Relaxed surfaces of W2TeS3 (P63/mmc)

Miller indices refer to the conventional cell with roughly a = 6.5 Å, c = 13.1 Å. A slab's termination, or an adsorbate's site, needn't be the most stable one. Unless it was free, the lattice is the bulk crystal's, which may come from another functional.

A (0001) slab (12 S, 4 Te and 8 W atoms), relaxed in r2SCAN+rVV10:
24
Lattice="6.4981 0 0 -3.249 5.6275 0 0 0 25.14" pbc="T T F"
Te 3.249 1.876 7.367
S 0 1.889 7.719
S -1.613 4.683 7.719
S 1.613 4.683 7.719
W 1.573 0.908 9.257
W 4.925 0.908 9.257
W 0 3.752 9.266
W 3.249 3.811 9.257
S 0 1.878 10.804
S -1.622 4.688 10.804
S 1.622 4.688 10.804
Te 3.249 1.876 11.147
Te 0 3.752 13.993
S 1.627 0.939 14.336
S 4.871 0.939 14.336
S 3.249 3.749 14.336
W 0 1.817 15.883
W 3.249 1.876 15.874
W -1.676 4.719 15.883
W 1.676 4.719 15.883
S 1.636 0.944 17.421
S 4.863 0.944 17.421
S 3.249 3.739 17.421
Te 0 3.752 17.773

A (0001) slab (24 S, 8 Te and 16 W atoms), relaxed in r2SCAN+rVV10 with the first 24 atoms held:
48
Lattice="6.4981 0 0 -3.249 5.6275 0 0 0 38.3761" pbc="T T F"
Te 0 3.752 13.988
S 1.629 0.941 14.337
S 4.869 0.941 14.337
S 3.249 3.746 14.337
W 0 1.816 15.879
W 3.249 1.876 15.879
W -1.676 4.719 15.879
W 1.676 4.719 15.879
S 1.629 0.941 17.421
S 4.869 0.941 17.421
S 3.249 3.746 17.421
Te 0 3.752 17.77
Te 3.249 1.876 20.606
S 0 1.881 20.955
S -1.62 4.687 20.955
S 1.62 4.687 20.955
W 1.573 0.908 22.497
W 4.925 0.908 22.497
W 0 3.752 22.497
W 3.249 3.811 22.497
S 0 1.881 24.039
S -1.62 4.687 24.039
S 1.62 4.687 24.039
Te 3.249 1.876 24.388
Te 3.249 1.876 7.367
S 0 1.889 7.719
S -1.613 4.683 7.719
S 1.613 4.683 7.719
W 1.573 0.908 9.257
W 4.925 0.908 9.257
W 0 3.752 9.266
W 3.249 3.811 9.257
S 0 1.878 10.804
S -1.622 4.688 10.804
S 1.622 4.688 10.804
Te 3.249 1.876 11.147
Te 0 3.752 27.229
S 1.627 0.939 27.573
S 4.871 0.939 27.573
S 3.249 3.749 27.573
W 0 1.817 29.119
W 3.249 1.876 29.11
W -1.676 4.719 29.119
W 1.676 4.719 29.119
S 1.636 0.944 30.657
S 4.863 0.944 30.657
S 3.249 3.739 30.657
Te 0 3.752 31.009
